Relaxed surfaces of WGeFe (F-43m)

Miller indices refer to the conventional cell with roughly a = 5.6 Å. A slab's termination, or an adsorbate's site, needn't be the most stable one. Unless it was free, the lattice is the bulk crystal's, which may come from another functional.

A (110) slab (5 Fe, 5 Ge and 5 W atoms), relaxed in r2SCAN+rVV10:
15
Lattice="3.9424 0 0 0 5.5754 0 0 0 22.6247" pbc="T T F"
Ge 0 2.816 7.296
Fe 1.971 1.333 7.423
W 0 5.512 7.438
W 1.971 2.789 9.293
Fe 0 4.228 9.335
Ge 1.971 0.019 9.359
W 0 0.023 11.312
Fe 1.971 1.409 11.312
Ge 0 2.809 11.312
Ge 1.971 0.019 13.266
W 1.971 2.789 13.332
Fe 0 4.228 13.29
Fe 1.971 1.333 15.202
W 0 5.512 15.187
Ge 0 2.816 15.329

A (110) slab with CO added as an adsorbate (1 C, 10 Fe, 10 Ge, 1 O and 10 W atoms), relaxed in r2SCAN+rVV10 with the first 18 atoms held:
32
Lattice="3.9424 5.5754 0 -3.9424 5.5754 0 0 0 22.6247" pbc="T T F"
Ge 0 2.816 6.046
Ge 0 8.391 6.046
W 0 5.512 6.188
Fe -1.971 6.908 6.173
Fe 1.971 6.908 6.173
W 0 11.088 6.188
W -1.971 2.789 8.043
W 1.971 2.789 8.043
Fe 0 4.228 8.085
Ge -1.971 5.594 8.109
Ge 1.971 5.594 8.109
Fe 0 9.803 8.085
W 0 0.023 10.062
Ge 0 2.809 10.062
W 0 5.599 10.062
Fe -1.971 6.984 10.062
Fe 1.971 6.984 10.062
Ge 0 8.384 10.062
Fe 0.006 4.227 12.043
Ge -1.971 5.592 12.02
Ge 1.971 5.591 12.019
Fe -0.006 9.802 12.042
W 1.971 2.796 12.069
W 1.971 8.36 12.082
W 0.025 5.499 13.935
Fe 1.972 6.919 13.945
W -0.024 11.075 13.935
Fe -1.971 6.839 14.038
Ge 0.027 2.832 14.099
Ge -0.026 8.407 14.099
C -1.968 6.326 15.721
O -1.965 6.022 16.841

A (110) slab with CO added as an adsorbate (1 C, 10 Fe, 10 Ge, 1 O and 10 W atoms), relaxed in r2SCAN+rVV10 with the first 18 atoms held:
32
Lattice="3.9424 5.5754 0 -3.9424 5.5754 0 0 0 22.6247" pbc="T T F"
Ge 0 2.816 6.046
Ge 0 8.391 6.046
W 0 5.512 6.188
Fe -1.971 6.908 6.173
Fe 1.971 6.908 6.173
W 0 11.088 6.188
W -1.971 2.789 8.043
W 1.971 2.789 8.043
Fe 0 4.228 8.085
Ge -1.971 5.594 8.109
Ge 1.971 5.594 8.109
Fe 0 9.803 8.085
W 0 0.023 10.062
Ge 0 2.809 10.062
W 0 5.599 10.062
Fe -1.971 6.984 10.062
Fe 1.971 6.984 10.062
Ge 0 8.384 10.062
Fe -0.01 4.229 12.04
Ge -1.988 5.588 12.008
Ge 1.988 5.601 12.03
Fe -0.002 9.789 12.04
W -1.969 2.799 12.058
W 1.963 2.788 12.076
W -0.037 5.514 13.925
Fe -2.002 6.903 13.939
Fe 1.922 6.88 14.012
Ge 0.023 8.366 14.049
W 0.068 11.041 13.997
Ge -0.022 2.841 14.103
C 2.332 5.997 15.45
O 3.039 5.285 16.117

A (110) slab with CO added as an adsorbate (1 C, 10 Fe, 10 Ge, 1 O and 10 W atoms), relaxed in r2SCAN+rVV10 with the first 18 atoms held:
32
Lattice="3.9424 5.5754 0 -3.9424 5.5754 0 0 0 22.6247" pbc="T T F"
Ge 0 2.816 6.046
Ge 0 8.391 6.046
W 0 5.512 6.188
Fe -1.971 6.908 6.173
Fe 1.971 6.908 6.173
W 0 11.088 6.188
W -1.971 2.789 8.043
W 1.971 2.789 8.043
Fe 0 4.228 8.085
Ge -1.971 5.594 8.109
Ge 1.971 5.594 8.109
Fe 0 9.803 8.085
W 0 0.023 10.062
Ge 0 2.809 10.062
W 0 5.599 10.062
Fe -1.971 6.984 10.062
Fe 1.971 6.984 10.062
Ge 0 8.384 10.062
W -1.945 2.831 12.026
Ge -1.979 5.588 12.047
Ge 1.973 5.576 11.97
W 1.949 2.785 12.079
Fe 0.008 4.219 12.051
Fe -0.011 9.778 12.068
Fe 1.972 6.908 13.891
Ge 0.022 8.189 13.864
W 0.037 5.471 14.042
W 3.926 5.58 14.017
Fe -1.993 6.882 13.99
Ge 0.01 2.765 14.081
C 1.856 5.4 15.097
O 2.813 4.757 15.61

A (110) slab (10 Fe, 10 Ge and 10 W atoms), relaxed in HSE06+D4 with the first 18 atoms held:
30
Lattice="3.9424 5.5754 0 -3.9424 5.5754 0 0 0 22.6247" pbc="T T F"
Ge 0 2.816 6.046
Ge 0 8.391 6.046
W 0 5.512 6.188
Fe -1.971 6.908 6.173
Fe 1.971 6.908 6.173
W 0 11.088 6.188
W -1.971 2.789 8.043
W 1.971 2.789 8.043
Fe 0 4.228 8.085
Ge -1.971 5.594 8.109
Ge 1.971 5.594 8.109
Fe 0 9.803 8.085
W 0 0.023 10.062
Ge 0 2.809 10.062
W 0 5.599 10.062
Fe -1.971 6.984 10.062
Fe 1.971 6.984 10.062
Ge 0 8.384 10.062
W -1.971 2.788 12.049
W 1.971 2.788 12.049
Fe 0 4.23 12.012
Ge -1.971 5.596 11.987
Ge 1.971 5.596 11.987
Fe 0 9.805 12.012
W 0 5.489 13.883
Fe -1.971 6.887 13.941
Fe 1.971 6.887 13.941
W 0 11.064 13.883
Ge 0 2.811 13.996
Ge 0 8.387 13.996

A (110) slab with CO added as an adsorbate (1 C, 10 Fe, 10 Ge, 1 O and 10 W atoms), relaxed in HSE06+D4 with the first 18 atoms held:
32
Lattice="3.9424 5.5754 0 -3.9424 5.5754 0 0 0 22.6247" pbc="T T F"
Ge 0 2.816 6.046
Ge 0 8.391 6.046
W 0 5.512 6.188
Fe -1.971 6.908 6.173
Fe 1.971 6.908 6.173
W 0 11.088 6.188
W -1.971 2.789 8.043
W 1.971 2.789 8.043
Fe 0 4.228 8.085
Ge -1.971 5.594 8.109
Ge 1.971 5.594 8.109
Fe 0 9.803 8.085
W 0 0.023 10.062
Ge 0 2.809 10.062
W 0 5.599 10.062
Fe -1.971 6.984 10.062
Fe 1.971 6.984 10.062
Ge 0 8.384 10.062
W 1.971 2.794 12.033
Fe 0.005 4.231 12.01
Ge -1.971 5.584 11.984
Ge 1.971 5.593 11.991
Fe -0.005 9.807 12.01
W 1.971 8.347 12.056
W 0.008 5.483 13.879
Fe 1.97 6.902 13.924
W -0.009 11.058 13.879
Ge 0.035 2.835 14.035
Fe -1.971 6.835 13.979
Ge -0.035 8.41 14.035
C -1.971 6.466 15.686
O -1.974 6.266 16.821
